Relaxed surfaces of Sn2ThO6 (Pca21)

Miller indices refer to the conventional cell with roughly a = 5.7 Å, b = 15.1 Å, c = 5.4 Å. A slab's termination, or an adsorbate's site, needn't be the most stable one. Unless it was free, the lattice is the bulk crystal's, which may come from another functional.

A (131) slab (96 O, 32 Sn and 16 Th atoms), relaxed in r2SCAN with the first 56 atoms held:
144
Lattice="7.8703 0 0 3.2995 19.1562 0 0 0 27.9534" pbc="T T F"
O 7.6 12.363 11.768
Sn 10.33 16.675 12.111
Th 5.468 0.82 12.173
Sn 4.507 13.651 12.165
Th 1.672 0.739 12.277
Th 3.395 4.23 12.343
Sn 6.58 10.609 12.282
O 8.855 15.172 12.349
Th 7.469 4.149 12.446
Sn 8.681 7.509 12.433
O 5.163 9.092 12.471
O 1.433 5.597 12.59
O 4.822 11.688 12.632
Sn 7.054 16.291 12.604
Sn 9.191 13.215 12.724
Sn 3.394 10.173 12.842
O 8.59 17.671 12.767
Sn 5.404 7.125 12.926
O 7.417 1.873 13.029
O 5.723 17.742 13.037
O 3.614 1.859 13.176
O 6.024 14.529 13.173
O 2.39 8.415 13.339
O 9.674 11.307 13.436
O 5.594 5.122 13.56
O 3.089 13.836 13.682
O 7.206 7.644 13.949
O 3.082 16.987 14.005
O 6.896 10.632 14.3
O 1.621 0.726 14.626
O 8.187 13.159 14.55
O 5.687 0.588 14.676
O 8.22 3.934 14.72
O 3.217 4.213 14.724
O 7.243 16.161 14.701
O 4.374 7 14.773
O 3.877 9.945 14.865
Sn 6.607 14.257 15.209
Sn 8.654 11.233 15.262
Th 5.045 17.559 15.271
Th 7.542 1.812 15.44
Sn 2.857 8.191 15.38
O 5.132 12.754 15.446
Th 9.119 17.478 15.374
Th 3.745 1.731 15.544
Sn 4.957 5.091 15.531
O 1.44 6.674 15.568
O 5.58 3.179 15.687
O 8.969 9.27 15.729
Sn 3.331 13.873 15.701
Sn 5.468 10.796 15.821
Sn 7.541 7.754 15.939
O 4.867 15.253 15.865
Sn 1.681 4.707 16.023
O 9.87 15.324 16.135
O 6.994 18.611 16.127
O 7.361 2.842 7.995
O 6.396 15.254 8.197
O 7.595 17.93 8.299
O 3.453 1.924 8.415
O 5.358 5.482 8.533
O 1.403 5.594 8.472
O 7.787 8.689 8.59
O 2.837 8.921 8.581
O 3.879 11.684 8.559
O 3.29 14.631 8.577
Th 1.357 3.349 9.048
O 4.495 17.507 8.972
Sn 3.054 0.079 9.05
Th 5.509 3.212 9.087
Sn 7.933 16.116 9.147
Th 7.235 6.686 9.207
O 8.809 11.534 9.241
Sn 2.515 12.95 9.232
Th 3.392 6.589 9.35
Sn 4.412 9.951 9.383
O 8.529 14.081 9.388
Sn 4.85 15.522 9.434
O 5.203 8.118 9.454
O 1.198 0.848 9.618
Sn 10.808 18.632 9.569
O 6.141 0.878 9.837
Sn 9.131 9.501 9.753
Sn 7.134 12.638 9.823
O 3.341 4.316 9.976
O 9.622 16.923 10.021
O 7.408 4.343 10.153
O 6.113 10.877 10.181
O 5.472 13.663 10.335
O 1.502 7.516 10.517
O 6.623 16.267 10.663
O 2.983 10.11 10.889
O 3.535 0.256 10.974
O 2.726 13.012 11.244
O 3.974 15.547 11.393
O 5.382 3.087 11.485
O 1.555 2.977 11.552
O 4.067 6.368 11.627
O 6.934 6.659 11.608
O 10.979 18.545 11.607
O 8.092 9.432 11.668
O 2.305 12.107 16.214
O 11.044 18.538 16.296
O 6.521 6.017 16.433
O 6.017 8.937 16.617
O 1.894 2.709 16.734
O 7.241 11.515 16.749
O 3.513 5.254 17.014
O 7.228 14.618 17.092
O 3.347 8.222 17.318
O 7.47 1.646 17.732
O 4.5 10.855 17.662
O 9.037 17.449 17.715
O 4.504 1.562 17.804
O 5.223 17.347 17.795
O 8.508 4.611 17.872
O 3.496 13.656 17.864
O 8.082 7.527 18.038
Sn 2.761 11.725 18.167
Sn 6.984 5.787 18.396
Th 9.125 15.15 18.379
Sn 5.073 8.958 18.534
O 9.206 10.278 18.482
Th 5.396 15.052 18.51
Th 3.227 18.414 18.592
Th 7.145 18.544 18.563
Sn 1.339 2.669 18.772
Sn 1.991 8.351 18.813
Sn 7.389 11.574 18.774
O 5.586 4.314 18.87
Sn 6.009 2.236 19.007
Sn 3.733 5.33 18.998
O 5.366 6.888 19.01
O 9.079 12.773 19.017
O 1.856 0.665 19.053
O 3.167 16.176 19.193
O 6.247 13.127 19.263
O 7.241 16.222 19.325
O 6.56 9.922 19.456
O 2.926 3.604 19.56
O 5.882 0.289 19.663
O 2.356 6.573 19.657
O 3.52 9.29 19.748
O 7.639 2.853 20.029

A (130) slab (72 O, 24 Sn and 12 Th atoms), relaxed in r2SCAN:
108
Lattice="5.4133 0 0 0 22.8416 0 0 0 26.0075" pbc="T T F"
O 0.387 1.013 7.763
O 2.41 4.792 7.871
O 0.261 8.543 8.051
O 1.844 19.896 8.08
O 2.555 12.482 8.326
O 5.032 16.675 8.364
Th 3.629 18.77 8.369
O 4.566 21.005 8.418
Sn 4.189 0.126 8.484
O 3.175 2.006 8.52
O 2.442 16.817 8.51
Sn 3.967 3.875 8.643
O 4.983 5.737 8.614
Th 3.699 14.928 8.696
Sn 4.135 7.597 8.815
O 3.109 9.486 8.789
O 5.113 13.018 8.812
Sn 4.01 11.301 9.037
O 0.37 3.366 9.375
Sn 1.345 1.532 9.507
O 2.302 7.097 9.514
Sn 1.365 5.232 9.557
O 2.516 22.607 9.579
Sn 1.321 8.943 9.752
O 0.442 10.773 9.792
Sn 1.327 12.688 10
O 1.859 14.623 9.981
Th 1.021 20.75 9.976
O 5.238 0.267 10.234
Th 0.963 16.867 10.243
O 5.059 18.833 10.203
O 3.075 4.317 10.406
O 2.41 18.883 10.414
O 5.002 8.02 10.583
O 4.565 15.373 10.723
O 3.1 11.759 10.784
O 0.503 5.332 11.426
O 1.902 1.689 11.459
O 2.253 9.074 11.612
O 0.369 12.776 11.853
Th 3.683 0.267 12.022
O 5.076 20.979 12.033
Sn 4.091 4.456 12.131
O 2.374 21.148 12.098
O 2.498 16.719 12.164
O 4.585 2.502 12.267
Th 3.714 19.139 12.34
O 3.184 6.381 12.39
Sn 4.024 8.21 12.352
O 4.943 10.074 12.529
Sn 4.036 11.892 12.58
O 5.2 17.292 12.597
O 3.1 13.748 12.736
Sn 4.074 15.523 12.696
Sn 1.367 5.91 13.312
O 0.393 7.685 13.271
O 2.493 4.142 13.411
Sn 1.329 9.542 13.427
O 2.236 11.36 13.478
O 0.477 15.052 13.618
Th 1.007 2.294 13.667
Sn 1.318 13.223 13.655
O 1.878 18.931 13.74
O 5.205 4.714 13.844
O 5.081 0.285 13.909
Sn 1.385 16.977 13.877
O 2.369 0.454 13.975
Th 0.976 21.167 13.986
O 3.076 8.657 14.154
O 4.96 12.359 14.396
O 4.608 19.744 14.549
O 3.21 16.101 14.582
O 0.394 9.674 15.224
O 1.858 6.061 15.285
O 2.296 13.413 15.424
O 5.117 2.551 15.593
O 0.368 17.116 15.602
O 2.352 2.601 15.804
Th 3.669 4.566 15.764
O 2.531 21.166 15.774
Th 3.727 0.684 16.031
O 4.566 6.811 16.026
Sn 4.034 8.746 16.008
O 3.148 10.66 16.216
Sn 4.028 12.49 16.256
O 5.223 21.668 16.428
O 5.008 14.337 16.494
Sn 4.071 16.202 16.451
Sn 4.052 19.901 16.5
O 3.077 18.067 16.633
Sn 1.304 10.133 16.97
O 2.406 8.416 17.195
O 0.402 11.947 17.219
Sn 1.429 13.837 17.193
Th 0.993 6.505 17.311
O 2.277 15.697 17.394
Sn 1.26 17.559 17.364
O 5.149 4.616 17.498
O 0.469 19.428 17.488
Sn 1.483 21.308 17.524
O 1.86 0.428 17.59
Th 0.923 2.663 17.639
O 2.325 4.758 17.644
O 5.262 8.952 17.681
O 4.551 1.538 17.928
O 2.968 12.891 17.956
O 5.116 16.642 18.136
O 3.094 20.42 18.244

A (121) slab (72 O, 24 Sn and 12 Th atoms), relaxed in r2SCAN with the first 44 atoms held:
108
Lattice="7.8703 0 0 -0.4237 17.0223 0 0 0 26.7815" pbc="T T F"
Th 5.395 4.188 11.32
O 4.04 16.814 11.296
O 2.749 14.284 11.509
Sn 2.884 0.991 11.743
O 3.059 11.282 11.708
O 1.447 8.731 11.784
O 3.27 5.44 11.854
O 7.337 5.453 12
O 1.143 2.09 12.207
O -0.27 13.711 12.19
O 0.985 16.579 12.25
Sn 7.478 0.703 12.297
Sn 4.507 15.05 12.346
O 6.146 2.21 12.46
O 0.227 10.799 12.635
Sn 6.58 12.08 13.015
Sn 1.321 14.723 12.975
O 4.073 7.774 13.141
O 6.94 8.05 13.094
O 4.822 13.205 13.163
O 6.024 16.097 13.177
O 3.506 1.643 13.548
O 5.163 10.623 13.477
O 5.344 4.603 13.633
Sn 3.394 11.753 13.645
O 1.54 4.476 13.707
Sn 0.81 9.06 13.728
O 3.089 15.508 13.805
O 1.803 12.976 14.022
Th 3.395 5.819 14.235
O 1.433 7.208 14.229
Sn 5.404 8.771 14.281
O 7.667 0.957 14.383
Th 7.469 5.758 14.352
O 2.39 10.114 14.453
Th 5.468 2.435 14.689
Th 1.672 2.374 14.806
O 0.316 15 14.781
O 6.896 12.47 14.995
O 7.206 9.468 15.193
Sn 6.607 16.2 15.229
O 7.417 3.626 15.339
O 5.594 6.917 15.27
O 3.614 3.638 15.486
O 0.108 1.277 7.749
O 6.442 15.642 8.305
O 4.891 0.963 8.518
O 5.058 3.489 8.647
O 3.266 15.208 8.591
Sn 6.59 2.201 8.757
Sn 3.364 2.356 8.883
O 1.987 3.689 8.884
Sn 0.155 16.735 8.951
O 3.946 12.4 9.126
Sn 4.806 16.177 9.341
O 2.236 0.709 9.639
Sn 2.537 13.696 9.604
O 0.719 14.878 9.612
O -0.12 9.521 9.713
O 2.847 9.713 9.653
O 0.949 12.372 9.838
O 7.265 3.431 10.132
O 1.336 6.493 10.198
Sn 7.142 13.573 10.223
O 7.072 0.477 10.287
O 5.308 6.353 10.32
Sn 4.446 10.849 10.259
O 5.489 14.681 10.602
Th 7.191 7.654 10.707
O 5.202 9.077 10.698
Sn 1.261 10.488 10.703
Th 3.367 7.567 10.837
O 3.595 2.676 10.889
O 6.133 11.928 10.894
Th 1.35 4.36 11.032
O 5.272 0.291 15.748
O 3.893 11.903 15.773
O 5.124 14.759 15.831
Sn 0.803 13.303 15.941
Sn 3.301 15.823 15.886
O 2.357 0.406 15.964
O 4.343 8.985 16.122
Sn 2.818 10.247 16.421
O 3.302 6.099 16.529
Sn 5.632 12.854 16.487
O 0.354 6.001 16.625
O 2.318 14.308 16.684
O 1.15 11.379 16.805
O 1.597 2.771 17.129
Sn 7.417 9.93 17.117
O 7.166 16.864 17.105
O 5.613 2.735 17.159
O 1.431 8.89 17.19
Sn 5.054 7.289 17.326
O 7.244 13.743 17.279
O 5.953 11.176 17.562
Th 7.573 4.045 17.747
Sn 1.845 6.92 17.68
Th 3.626 3.998 17.779
O 3.43 16.47 17.928
O 5.587 5.367 17.975
O 6.658 8.296 17.966
Th 1.746 0.679 18.081
Th 5.661 0.754 18.162
O 3.507 7.639 18.586
O 1.707 5.117 18.682
O 3.604 1.955 18.818
O 7.597 1.877 18.898

A (120) slab (72 O, 24 Sn and 12 Th atoms), relaxed in r2SCAN:
108
Lattice="5.4133 0 0 0 18.9354 0 0 0 28.7143" pbc="T T F"
O 1.924 9.438 7.468
O 2.905 11.948 7.615
O 2.493 14.937 7.861
O 3.255 6.393 8.108
Sn 3.883 13.508 8.256
O 5.03 15.219 8.428
Sn 2.007 7.833 8.476
Sn 1.37 11.056 8.577
O 0.364 12.816 8.738
Th 3.637 17.092 8.701
O 4.995 18.885 8.741
O 2.393 0.051 8.883
O 5.131 9.979 9.033
Th 3.638 1.947 9.133
O 1.905 3.206 9.1
O 0.525 7.05 9.535
Sn 1.252 14.66 9.487
O 4.634 4.078 9.668
Sn 4.115 5.97 9.863
O 1.806 16.551 9.939
O 3.041 13.616 10.095
O 3.032 8.055 10.31
O 2.314 10.786 10.373
Th 0.947 18.655 10.626
Sn 4.131 9.835 10.731
O 4.524 17.137 10.786
O 5.062 1.664 10.976
O 2.404 1.674 11.149
Th 1.045 3.598 11.1
O 2.521 5.577 11.13
O 0.365 14.343 11.328
O 5.008 11.567 11.465
Sn 1.321 7.236 11.551
O 5.147 5.958 11.678
O 0.398 9.026 11.703
Sn 4.034 13.334 11.834
Sn 1.382 10.82 12.262
O 3.099 15.108 12.448
O 2.48 18.178 12.487
O 3.141 9.752 12.64
O 2.264 12.612 12.654
Sn 4.055 16.869 12.735
Th 3.714 1.535 13.057
O 5.193 18.614 13.052
O 5.109 3.453 13.155
Sn 1.322 14.404 13.224
O 2.403 3.548 13.259
O 1.891 6.924 13.423
O 0.481 16.221 13.546
Th 3.732 5.456 13.58
O 4.972 13.397 13.677
O 0.496 10.528 14.056
O 4.598 7.583 14.239
Sn 1.371 18.049 14.26
O 1.891 1.06 14.475
Sn 4.078 9.53 14.455
O 3.202 17.051 14.659
O 2.265 14.182 15.037
Th 1.025 3.187 15.134
O 3.188 11.358 15.168
O 4.598 1.719 15.291
O 5.11 5.095 15.455
Sn 4.029 13.175 15.49
O 2.403 5.19 15.559
Th 1.008 7.108 15.657
O 2.486 8.964 15.662
Sn 1.348 10.71 15.98
O 4.97 14.966 16.06
O 0.434 17.827 16.074
O 5.187 9.401 16.227
O 0.392 12.471 16.266
Sn 4.089 16.758 16.453
Sn 1.328 14.245 16.88
O 2.44 2.685 17.036
O 3.104 18.553 17.011
Sn 4.027 1.407 17.164
O 2.301 16.012 17.249
O 3.072 13.236 17.386
O 5.228 3.067 17.585
Th 3.752 5.046 17.614
O 5.111 6.97 17.565
O 2.356 6.98 17.738
O 1.817 10.442 17.928
Sn 1.424 17.744 17.983
Th 3.654 8.924 18.088
O 5.02 16.792 18.341
O 0.325 0.588 18.404
O 0.334 13.962 18.62
O 4.513 11.028 18.775
Sn 1.408 2.673 18.851
O 1.927 4.565 19.046
O 3.232 1.594 19.179
Sn 3.958 12.919 19.227
O 4.612 5.438 19.614
Th 0.932 6.696 19.581
O 2.425 17.599 19.681
O 5.099 8.592 19.831
O 2.288 8.694 19.973
Th 0.931 10.487 20.013
O 3.07 14.763 19.976
Sn 4.077 16.523 20.137
Sn 4.714 0.81 20.238
O 2.324 12.36 20.286
Sn 1.176 14.07 20.458
O 0.548 2.251 20.606
O 5.2 12.642 20.853
O 0.198 15.631 21.099
O 4.63 18.141 21.246
